Relaxed structures: Im-3m Li(100) on Pmmn Cu3Sn(001)

8 cells of Li(100) on 4 of Cu3Sn(001), with [010] along [110]; the film is strained by +0.0% and −3.1% in the plane and +3.0% along its normal. The learned potential PET-MAD placed the film on the substrate, for up to three pairs of terminations. DFT then relaxed up to 6 Å on each side of the interface, with the rest of the substrate held and the rest of the film rigid, and the same atoms of each slab alone.

The interface (Cu72Li56Sn24), relaxed in r2SCAN+rVV10:
152
Lattice="4.282 5.4595 0 -8.5639 10.9189 0 0 0 38.4" pbc="T T F"
Sn -2.142 5.46 6.878
Sn 2.14 5.46 6.878
Sn -6.424 10.92 6.878
Sn -2.142 10.92 6.878
Cu -2.141 2.729 7.281
Cu 2.141 2.728 7.281
Cu -6.423 8.188 7.281
Cu -2.141 8.188 7.281
Cu 0.002 1.388 7.801
Cu 0 4.071 7.804
Cu -4.28 6.847 7.801
Cu 0.002 6.847 7.801
Cu -4.282 9.53 7.804
Cu 0 9.53 7.804
Cu -4.28 12.307 7.801
Cu -4.282 14.99 7.804
Cu -2.141 4.147 9.325
Cu 2.141 4.147 9.325
Cu -2.141 6.771 9.325
Cu 2.141 6.771 9.325
Cu -6.423 9.606 9.325
Cu -2.141 9.606 9.325
Cu -6.423 12.231 9.325
Cu -2.141 12.231 9.325
Cu -0.001 0.001 9.946
Cu -4.283 5.46 9.946
Cu -0.001 5.46 9.946
Cu -4.283 10.92 9.946
Sn 0.002 2.73 10.18
Sn -4.28 8.189 10.18
Sn 0.002 8.189 10.18
Sn -4.28 13.649 10.18
Sn -2.141 5.46 11.684
Sn 2.141 5.46 11.684
Sn -6.423 10.919 11.684
Sn -2.141 10.919 11.684
Cu -2.141 2.73 11.869
Cu 2.141 2.73 11.869
Cu -6.423 8.189 11.869
Cu -2.141 8.189 11.869
Cu 0 1.378 12.562
Cu 0 4.081 12.562
Cu -4.282 6.838 12.562
Cu 0 6.838 12.562
Cu -4.282 9.541 12.562
Cu 0 9.541 12.562
Cu -4.282 12.297 12.562
Cu -4.282 15 12.562
Cu -2.141 4.108 14.047
Cu 2.141 4.108 14.047
Cu -2.141 6.811 14.047
Cu 2.141 6.811 14.047
Cu -6.423 9.568 14.047
Cu -2.141 9.568 14.047
Cu -6.423 12.27 14.047
Cu -2.141 12.27 14.047
Cu -4.287 5.47 14.686
Cu 0.007 5.46 14.706
Cu -4.288 10.921 14.706
Cu -4.279 16.373 14.684
Sn 0.019 2.73 14.906
Sn -4.277 8.204 14.898
Sn -0.012 8.191 14.9
Sn -4.294 13.627 14.915
Sn -2.178 5.434 16.431
Cu -2.141 2.754 16.515
Sn 2.184 5.426 16.453
Cu -6.416 8.192 16.53
Sn -6.448 10.924 16.475
Sn -2.124 10.878 16.459
Cu -2.151 8.21 16.588
Cu -6.413 13.613 16.679
Cu -0.003 6.831 17.219
Cu -4.286 6.914 17.242
Cu 0.02 1.513 17.299
Cu -0.014 4.038 17.282
Cu -4.269 9.495 17.346
Cu -4.272 14.804 17.291
Cu -0.002 9.355 17.365
Cu -4.305 12.263 17.36
Cu 2.115 6.942 18.633
Cu -2.124 6.82 18.666
Cu -2.143 12.313 18.66
Cu 2.103 4.09 18.82
Cu -6.414 9.571 18.759
Cu -2.154 4.133 18.859
Cu -2.125 9.598 18.951
Cu -6.409 12.218 18.989
Cu 4.175 5.42 19.154
Cu -4.276 5.452 19.26
Cu 0.008 5.464 19.284
Cu -4.279 10.859 19.463
Sn -0.028 2.705 19.834
Sn -4.248 8.054 19.767
Sn -4.185 13.669 19.844
Sn -0.049 8.068 19.867
Li 2.264 6.266 20.909
Li -2.311 11.947 21.008
Li -2.279 6.442 21.073
Li -5.97 9.402 21.202
Li 2.261 3.429 21.306
Li -7.708 11.355 21.3
Li -2.203 3.504 21.443
Li -0.313 10.14 21.605
Li 0.014 4.901 21.685
Li -2.927 9.362 21.853
Li -5.041 11.857 21.98
Li -0.046 7.462 22.726
Li -4.72 7.228 22.771
Li -3.731 14.263 22.799
Li 0.141 2.446 22.927
Li 2.559 5.42 23.473
Li -2.938 11.758 24.235
Li -2.428 6.909 24.343
Li -5.194 9.485 24.29
Li -0.486 9.892 24.43
Li -0.014 5.004 24.541
Li 2.117 8.024 24.524
Li -7.616 11.135 24.451
Li -5.911 13.685 24.504
Li 0.395 2.663 26.31
Li -2.282 4.71 26.31
Li 2.536 5.392 26.31
Li -4.958 6.757 26.31
Li -0.141 7.44 26.31
Li -2.817 9.487 26.31
Li -5.493 11.534 26.31
Li -3.352 14.264 26.31
Li 0.124 5.053 28.044
Li -2.552 7.1 28.044
Li 2.265 7.783 28.044
Li -5.228 9.148 28.044
Li -0.411 9.83 28.044
Li -7.904 11.195 28.044
Li -3.087 11.877 28.044
Li -5.763 13.925 28.044
Li 0.391 2.669 29.787
Li -2.285 4.717 29.787
Li 2.532 5.399 29.787
Li -4.962 6.764 29.787
Li -0.145 7.446 29.787
Li -2.821 9.494 29.787
Li -5.497 11.541 29.787
Li -3.356 14.271 29.787
Li 0.12 5.061 31.686
Li -2.556 7.108 31.686
Li 2.261 7.79 31.686
Li -5.233 9.155 31.686
Li -0.415 9.837 31.686
Li -7.909 11.202 31.686
Li -3.092 11.885 31.686
Li -5.768 13.932 31.686

The strained slab of Im-3m Li(100) alone (Li56), relaxed in r2SCAN+rVV10:
56
Lattice="4.282 5.4595 0 -8.5639 10.9189 0 0 0 24" pbc="T T F"
Li 0.13 5.045 6.624
Li -2.546 7.092 6.624
Li 2.271 7.774 6.624
Li -5.223 9.139 6.624
Li -0.405 9.822 6.624
Li -7.899 11.187 6.624
Li -3.082 11.869 6.624
Li -5.758 13.916 6.624
Li 0.401 2.654 8.524
Li -2.276 4.701 8.524
Li 2.542 5.383 8.524
Li -4.952 6.748 8.524
Li -0.135 7.431 8.524
Li -2.811 9.478 8.524
Li -5.487 11.525 8.524
Li -3.346 14.255 8.524
Li 0.135 5.038 10.267
Li -2.541 7.086 10.267
Li 2.276 7.768 10.267
Li -5.217 9.133 10.267
Li -0.4 9.815 10.267
Li -7.894 11.18 10.267
Li -3.076 11.863 10.267
Li -5.753 13.91 10.267
Li 0.405 2.647 12
Li -2.271 4.695 12
Li 2.546 5.377 12
Li -4.948 6.742 12
Li -0.13 7.424 12
Li -2.807 9.472 12
Li -5.483 11.519 12
Li -3.342 14.249 12
Li 0.134 5.038 13.734
Li -2.542 7.085 13.734
Li 2.275 7.768 13.734
Li -5.218 9.132 13.734
Li -0.401 9.815 13.734
Li -7.894 11.18 13.734
Li -3.077 11.862 13.734
Li -5.753 13.909 13.734
Li 0.401 2.654 15.476
Li -2.275 4.701 15.476
Li 2.542 5.384 15.476
Li -4.952 6.749 15.476
Li -0.134 7.431 15.476
Li -2.811 9.478 15.476
Li -5.487 11.526 15.476
Li -3.346 14.255 15.476
Li 0.13 5.045 17.376
Li -2.546 7.093 17.376
Li 2.271 7.775 17.376
Li -5.222 9.14 17.376
Li -0.405 9.822 17.376
Li -7.899 11.187 17.376
Li -3.081 11.87 17.376
Li -5.758 13.917 17.376
